Relaxed crystal structures

Os2Al (I4/mmm), relaxed in r2SCAN:
{"group": "I4/mmm", "cell": {"a": 2.89, "c": 9.824}, "sites": [["Al", "2a", 0, 0, 0], ["Os", "4e", 0, 0, 0.339]]}

Ta2Os3Si (P63/mmc), relaxed in r2SCAN:
{"group": "P6_3/mmc", "cell": {"a": 5.248, "c": 7.654}, "sites": [["Ta", "4f", "1/3", "2/3", 0.0569], ["Si", "2a", 0, 0, 0], ["Os", "6h", 0.8305, 0.661, 0.25]]}

Ta2Os3Be (P63/mmc), relaxed in r2SCAN:
{"group": "P6_3/mmc", "cell": {"a": 5.19, "c": 7.517}, "sites": [["Ta", "4f", "1/3", "2/3", 0.056], ["Be", "2a", 0, 0, 0], ["Os", "6h", 0.8353, 0.6706, 0.25]]}

Zr3Os4CuBe (C2/m), relaxed in r2SCAN:
{"group": "C2/m", "cell": {"a": 22.038, "b": 5.158, "c": 5.106, "beta": 99.67}, "sites": [["Os", "2a", 0, 0, 0], ["Os", "2c", 0, 0, 0.5], ["Os", "8j", 0.0871, 0.2593, 0.8166], ["Cu", "4f", 0.25, 0.25, 0.5], ["Be", "4i", 0.3331, 0, 0.3793], ["Os", "4i", 0.3275, 0, 0.8492], ["Zr", "4i", 0.2073, 0, 0.9452], ["Zr", "4i", 0.5437, 0, 0.2871], ["Zr", "4i", 0.8756, 0, 0.6406]]}

Sc3Os3Cu2Be (C2/m), relaxed in r2SCAN:
{"group": "C2/m", "cell": {"a": 22.034, "b": 5.108, "c": 5.006, "beta": 100.61}, "sites": [["Os", "2a", 0, 0, 0], ["Os", "2c", 0, 0, 0.5], ["Os", "8j", 0.0906, 0.2597, 0.8269], ["Cu", "4f", 0.25, 0.25, 0.5], ["Be", "4i", 0.3283, 0, 0.341], ["Cu", "4i", 0.327, 0, 0.8248], ["Sc", "4i", 0.2049, 0, 0.9423], ["Sc", "4i", 0.5408, 0, 0.2857], ["Sc", "4i", 0.8766, 0, 0.6354]]}

Sc3Os3Cu2Be (Imm2), relaxed in r2SCAN:
{"group": "Imm2", "cell": {"a": 5.065, "b": 5.018, "c": 21.627}, "sites": [["Os", "4d", 0, 0.2589, 0], ["Os", "4c", 0.2619, 0, 0.0879], ["Be", "4d", 0, 0.2466, 0.6682], ["Os", "4c", 0.2445, 0, 0.7478], ["Cu", "4d", 0, 0.2497, 0.3327], ["Cu", "4c", 0.2465, 0, 0.4122], ["Sc", "2a", 0, 0, 0.2054], ["Sc", "2a", 0, 0, 0.5418], ["Sc", "2a", 0, 0, 0.877], ["Sc", "2b", 0, 0.5, 0.7902], ["Sc", "2b", 0, 0.5, 0.459], ["Sc", "2b", 0, 0.5, 0.1268]]}

Sc3Os3Cu2Be (Imma), relaxed in r2SCAN:
{"group": "Imma", "cell": {"a": 5.045, "b": 4.911, "c": 22.068}, "sites": [["Be", "4a", 0, 0, 0], ["Os", "8i", 0.2464, 0.25, 0.0783], ["Os", "4d", 0.25, 0.25, 0.75], ["Cu", "8h", 0, 0.0007, 0.3359], ["Sc", "4e", 0, 0.25, 0.2068], ["Sc", "4e", 0, 0.25, 0.5402], ["Sc", "4e", 0, 0.25, 0.8734]]}
